Relaxed surfaces of La8PdTa6MoO32 (P1)

Miller indices refer to the conventional cell with roughly a = 11.2 Å, b = 7.4 Å, c = 7.8 Å, alpha = 90.0°, beta = 90.0°, gamma = 90.0°. A slab's termination, or an adsorbate's site, needn't be the most stable one. Unless it was free, the lattice is the bulk crystal's, which may come from another functional.

A (001) slab (16 La, 2 Mo, 64 O, 2 Pd and 12 Ta atoms), relaxed in r2SCAN with the first 44 atoms held:
96
Lattice="7.4365 0 0 0.1101 11.2149 0 0 0 29.8749" pbc="T T F"
O 4.236 0.988 11.9
O 6.964 0.975 11.927
La 5.548 6.042 12.001
O 4.202 8.27 11.973
O 7.156 8.301 12.01
La 2.021 11.094 12.011
Ta 3.766 2.867 12.111
Ta 7.42 2.87 12.131
O 3.258 4.77 12.136
O 0.488 4.775 12.195
O 1.876 2.304 12.369
O 1.906 7.979 13.609
Mo 7.478 8.48 13.766
Pd 3.83 8.477 13.95
O 0.522 10.299 13.865
O 3.37 10.437 13.875
La 5.538 0.416 14.01
O 4.103 2.68 14.014
O 7.052 2.67 14.018
La 1.953 5.566 14.012
O 4.273 6.532 14.067
O 7.034 6.711 14.128
O 5.711 9.104 14.224
O 1.875 2.075 15.651
O 0.512 4.619 15.796
O 3.237 4.627 15.838
La 5.579 5.713 15.926
O 0.484 8.539 15.858
O 3.447 8.548 15.934
La 2.039 10.745 15.909
Ta 0.048 2.732 16.023
Ta 3.696 2.735 16.037
O 4.211 0.839 16.078
O 6.976 0.828 16.059
O 5.588 3.295 16.286
O 5.678 8.886 17.562
Ta 0.133 8.34 17.67
O 4.265 6.422 17.79
O 7.03 6.452 17.775
La 5.616 0.088 17.923
O 0.385 2.941 17.931
O 3.339 2.924 17.931
La 1.851 5.16 17.928
Ta 3.772 8.34 17.873
O 1.886 2.238 7.561
O 0.289 4.565 7.851
O 3.475 4.574 7.876
O 0.523 8.585 8.029
O 5.602 3.085 8.119
La 5.609 5.6 8.109
O 4.043 0.82 8.243
O 3.375 8.615 8.191
La 2.041 10.583 8.193
O 7.172 0.822 8.264
Ta 0.121 2.695 8.297
Ta 3.647 2.698 8.29
O 5.68 8.874 9.712
Ta 0.139 8.323 9.78
O 4.273 6.377 9.902
O 7.025 6.399 9.863
La 5.608 0.058 9.987
La 1.886 5.269 9.985
Ta 3.772 8.328 9.997
O 3.288 2.94 10.076
O 0.463 2.965 10.085
O 0.631 10.175 10.174
O 3.314 10.248 10.205
O 1.919 7.631 10.356
O 5.592 3.497 11.634
O 0.588 10.16 18.105
O 3.3 10.209 18.08
O 1.937 7.67 18.168
O 5.601 3.552 19.558
O 4.249 0.995 19.718
O 6.956 0.982 19.792
O 4.398 8.198 19.758
La 5.533 5.976 19.856
O 7.13 8.104 19.938
Ta 3.773 2.889 20.01
O 3.257 4.824 19.983
La 2.021 11.14 19.978
Ta 7.423 2.918 20.08
O 0.485 4.871 20.149
O 1.876 2.337 20.203
O 2.005 8.266 21.068
Pd 3.876 8.717 21.531
Mo 7.47 8.679 21.608
La 2.084 5.922 21.696
La 5.553 0.701 21.768
O 4.154 2.628 21.795
O 7.006 2.625 21.837
O 4.183 6.736 21.81
O 3.505 10.574 21.782
O 0.576 10.371 21.885
O 5.747 9.239 22.009
O 0.221 7.288 22.697

A (001) slab (16 La, 2 Mo, 64 O, 2 Pd and 12 Ta atoms), relaxed in r2SCAN with the first 44 atoms held:
96
Lattice="7.4365 0 0 0.1101 11.2149 0 0 0 29.9045" pbc="T T F"
O 3.24 4.628 11.921
O 0.487 8.541 11.94
La 5.582 5.715 12.008
O 3.45 8.55 12.017
La 2.042 10.747 11.992
O 6.98 0.83 12.141
Ta 0.051 2.734 12.105
Ta 3.699 2.737 12.12
O 4.215 0.841 12.16
O 5.591 3.297 12.369
O 5.682 8.888 13.644
Ta 0.136 8.342 13.753
O 4.269 6.424 13.872
O 7.033 6.453 13.857
La 5.619 0.09 14.006
O 0.389 2.943 14.014
O 3.343 2.926 14.014
La 1.854 5.162 14.01
Ta 3.775 8.341 13.955
O 0.603 10.192 14.114
O 3.314 10.241 14.088
O 1.931 7.682 14.253
O 5.591 3.521 15.651
O 4.236 0.988 15.814
O 6.964 0.975 15.841
La 5.548 6.042 15.914
O 4.202 8.27 15.886
O 7.156 8.301 15.923
La 2.021 11.094 15.925
Ta 3.766 2.867 16.025
Ta 7.42 2.87 16.045
O 0.488 4.775 16.109
O 3.258 4.77 16.05
O 1.876 2.304 16.283
O 1.906 7.979 17.523
Mo 7.478 8.48 17.68
O 0.522 10.299 17.778
O 3.37 10.437 17.789
La 5.538 0.416 17.924
O 4.103 2.68 17.928
O 7.052 2.67 17.932
La 1.953 5.566 17.926
Pd 3.83 8.477 17.864
O 4.273 6.532 17.981
O 5.646 3.264 7.531
O 4.078 0.99 7.898
O 7.299 0.954 7.907
O 1.937 2.482 8.051
O 4.204 8.246 8.096
O 7.198 8.351 8.065
La 2.097 11.134 8.104
O 3.506 4.772 8.188
La 5.406 6.361 8.16
Ta 3.863 2.878 8.269
Ta 7.392 2.858 8.294
O 0.367 4.723 8.325
O 1.927 7.968 9.673
Mo 0.084 8.491 9.777
O 0.572 10.33 9.904
O 3.38 10.478 9.917
La 5.567 0.292 9.969
La 1.933 5.554 9.953
Pd 3.842 8.493 10.019
O 6.998 2.586 10.072
O 4.158 2.675 10.071
O 6.995 6.735 10.142
O 4.255 6.55 10.162
O 5.729 9.124 10.292
O 1.88 2.102 11.646
O 0.494 4.598 11.779
O 7.034 6.745 18.116
O 5.709 9.11 18.17
O 1.878 2.014 19.554
O 0.538 4.606 19.677
O 3.223 4.619 19.732
O 0.529 8.622 19.815
O 3.398 8.581 19.802
O 4.222 0.79 20.047
O 6.966 0.777 20.041
Ta 0.058 2.715 20.005
Ta 3.692 2.72 20.029
La 5.596 5.665 19.973
La 2.008 10.862 19.966
O 5.592 3.273 20.212
O 7.207 6.44 21.637
Ta 0.184 8.32 21.581
Ta 3.722 8.304 21.587
La 1.861 4.983 21.712
O 4.101 6.428 21.683
O 0.449 3.03 21.781
O 3.295 2.999 21.801
O 5.658 8.705 21.759
La 5.689 11.209 21.817
O 3.52 10.176 22.024
O 0.343 10.168 22.1
O 1.946 7.834 22.288

A (100) slab (8 La, 1 Mo, 32 O, 1 Pd and 6 Ta atoms), relaxed in r2SCAN with the first 14 atoms held:
48
Lattice="7.4365 0 0 -0.0034 7.8312 0 0 0 26.6452" pbc="T T F"
O 1.82 7.123 11.232
O 6.927 3.081 12.203
O 4.166 3.02 12.382
O 4.159 6.743 12.49
O 6.923 6.728 12.461
La 5.442 0.954 12.872
La 5.472 4.879 13.2
La 1.847 2.966 13.348
La 1.744 6.881 13.753
O 0.382 1.148 14.139
O 3.151 1.09 14.144
O 0.405 4.749 14.294
O 3.13 4.792 14.287
O 5.484 0.691 15.393
O 3.193 2.894 8.495
La 1.914 4.83 8.489
O 0.418 2.879 8.638
O 3.195 6.812 8.694
O 0.512 6.881 8.726
La 1.946 0.967 8.875
O 5.517 3.274 9.909
O 5.561 6.315 10.19
Mo 7.151 2.831 10.36
O 0.398 4.783 10.424
O 4.009 0.896 10.521
O 7.058 0.99 10.497
Pd 3.662 2.909 10.465
O 3.211 4.844 10.508
Ta 7.408 6.633 10.556
Ta 3.757 6.752 10.568
O 1.81 2.425 10.945
O 5.485 5.315 15.678
Ta 7.381 1.078 16.049
Ta 3.584 1.065 16.074
O 0.223 6.896 16.078
O 3.324 6.893 16.131
O 4.091 2.981 16.175
O 6.87 2.984 16.197
Ta 3.537 4.899 16.2
Ta 7.432 4.903 16.185
O 1.768 1.479 16.439
O 1.767 4.473 16.691
O 4.143 0.986 17.946
O 6.834 0.973 17.933
La 5.487 6.878 17.875
O 4.13 4.942 18.064
O 6.847 4.96 18.06
La 5.497 2.966 18.183

A (1-10) slab (16 La, 2 Mo, 64 O, 2 Pd and 12 Ta atoms), relaxed in r2SCAN with the first 40 atoms held:
96
Lattice="7.8312 0 0 -0.0004 13.396 0 0 0 27.9212" pbc="T T F"
O 6.738 10.352 11.715
O 3.015 10.265 11.779
O 2.966 1.622 11.995
La 4.857 5.516 12.215
O 4.882 8.125 12.192
Ta 1.079 1.656 12.41
Ta 4.971 1.807 12.391
La 0.959 5.213 12.389
Ta 6.82 8.477 12.351
La 4.874 11.665 12.426
Pd 2.898 8.394 12.472
La 0.948 11.372 12.579
O 0.92 8.771 12.67
O 6.879 1.816 12.789
O 6.953 6.635 13.003
O 2.823 6.502 13.159
O 4.599 3.356 13.561
O 1.316 3.165 13.685
O 4.743 0.48 13.811
O 1.142 0.337 13.875
O 6.722 11.84 14.046
O 6.509 9.062 14.246
O 3.075 11.625 14.189
O 3.17 8.898 14.39
O 5.024 5.668 14.842
O 0.847 5.557 14.941
La 6.874 0.76 15.229
O 0.956 10.361 15.16
O 6.878 3.446 15.253
Ta 4.984 3.799 15.447
La 2.959 0.476 15.535
Mo 2.712 10.387 15.528
Ta 6.617 10.554 15.53
Ta 1.058 3.727 15.576
La 6.869 7.065 15.607
La 2.956 6.748 15.72
O 2.961 4.067 15.756
O 4.804 10.579 15.932
O 4.785 1.965 16.097
O 1.083 1.856 16.191
O 6.589 4.942 8.029
O 6.566 8.004 8.02
O 3.033 7.66 8.11
O 3.049 4.765 8.191
O 5.032 1.465 8.508
O 0.97 1.431 8.598
O 6.925 12.769 8.839
O 0.943 6.238 9.107
La 6.908 9.89 9.129
Mo 2.717 6.229 9.165
Ta 6.572 6.444 9.15
O 1.164 11.091 9.168
O 3.011 13.131 9.2
Ta 5.008 13.162 9.227
La 6.879 3.153 9.283
O 4.871 11.141 9.313
Ta 1.018 13.103 9.276
La 3.029 9.614 9.399
La 2.955 2.877 9.608
O 4.772 6.418 9.714
O 7.116 7.984 10.506
O 2.535 7.798 10.634
O 6.914 5.126 10.702
O 5.031 2.966 10.845
O 2.803 4.947 10.769
O 0.842 2.859 10.928
O 5.218 0.173 11.038
O 0.798 13.373 11.119
O 7.024 12.232 16.702
O 2.547 11.942 16.757
O 2.785 9.233 16.934
O 7.022 9.378 16.951
O 4.97 7.307 17.062
O 5.21 4.398 17.246
O 0.949 7.143 17.167
O 0.667 4.181 17.367
O 2.979 5.808 18.18
O 2.984 1.095 18.284
La 4.847 9.455 18.448
O 4.885 12.287 18.578
Ta 6.82 12.473 18.591
La 0.945 2.214 18.735
La 4.796 2.572 18.65
Ta 4.957 6.016 18.73
O 6.901 5.978 18.679
La 0.964 9.124 18.711
Pd 2.859 12.454 18.671
O 6.645 1.073 18.803
Ta 1.07 5.765 18.79
O 0.888 12.872 18.919
O 2.795 10.593 19.267
O 6.944 10.752 19.316
O 4.768 7.592 19.718
O 1.232 4.185 19.841
O 4.779 4.471 19.831
O 1.197 7.258 19.9

A (011) slab (16 La, 2 Mo, 64 O, 2 Pd and 12 Ta atoms), relaxed in r2SCAN with the first 40 atoms held:
96
Lattice="10.8019 0 0 0.0778 11.2152 0 0 0 25.6436" pbc="T T F"
La 3.787 6.01 10.786
Ta 6.551 8.301 10.847
Ta 1.147 8.434 10.838
La 9.21 10.754 10.794
O 9.244 2.065 11.005
O 3.911 3.487 10.99
O 6.25 6.393 11.244
O 0.821 10.327 11.253
O 2.837 0.923 11.861
O 8.264 4.452 11.915
O 2.765 8.238 11.883
O 8.173 8.493 11.882
Mo 7.696 2.682 11.975
Ta 2.424 2.821 12.118
La 10.57 5.448 12.106
La 5.06 0.067 12.183
O 7.436 0.86 12.378
O 2.024 4.736 12.432
O 10.826 7.864 12.378
O 5.421 8.856 12.387
O 6.298 3.175 13.223
O 4.3 6.384 13.211
O 9.705 10.325 13.245
O 0.885 2.266 13.282
La 1.192 11.063 13.548
La 6.558 5.586 13.552
Ta 3.932 8.284 13.576
Ta 9.328 8.418 13.575
O 8.907 2.61 13.736
O 8.844 6.53 13.741
O 3.53 2.88 13.758
O 3.455 10.163 13.784
O 5.482 0.708 14.449
O 0.109 4.693 14.426
O 2.403 7.623 14.637
O 7.801 9.068 14.649
Ta 10.464 2.802 14.732
Pd 5.22 2.665 14.848
La 2.623 5.101 14.769
La 7.873 0.396 14.883
O 9.776 6.99 7.232
O 4.465 9.813 7.3
O 2.917 7.003 7.612
O 8.296 9.808 7.604
O 5.888 2.204 7.839
O 0.46 3.412 7.925
La 0.754 5.527 8.029
La 6.17 0.028 8.068
Ta 8.992 8.266 8.284
Ta 3.612 8.532 8.309
O 3.08 2.526 8.392
O 8.55 3.03 8.531
O 5.139 4.719 9.084
O 10.433 0.846 9.168
Ta 4.687 2.801 9.177
O 7.571 7.459 9.212
O 2.185 9.33 9.238
Pd 10.21 2.856 9.439
La 7.49 4.854 9.368
La 1.882 0.758 9.457
O 10.221 8.697 9.646
O 4.811 8.059 9.681
O 4.727 0.879 9.848
O 10.017 4.899 9.804
O 1.41 6.649 10.157
O 6.821 10.097 10.178
O 1.186 2.738 10.646
O 6.606 2.832 10.579
O 10.528 8.268 15.059
O 5.126 8.415 15.063
O 4.899 4.575 15.409
O 10.276 1.035 15.483
O 7.061 6.353 15.808
O 1.618 10.35 15.834
O 6.913 2.403 16.03
O 1.529 3.046 16.057
La 9.67 6.238 16.119
La 4.28 10.429 16.129
O 9.526 3.652 16.412
Ta 1.55 8.298 16.416
Ta 6.97 8.374 16.425
O 4.096 1.836 16.479
O 1.177 6.409 16.607
O 6.59 10.275 16.615
O 8.603 8.075 17.174
O 3.184 8.611 17.164
Mo 2.714 2.607 17.322
Ta 8.122 2.847 17.374
La 5.596 5.539 17.491
La 0.153 11.103 17.564
O 5.843 7.672 17.784
O 0.435 8.989 17.804
O 8.83 1.299 18.047
O 3.337 4.047 18.08
O 1.959 1.411 18.369
O 7.325 4.136 18.409
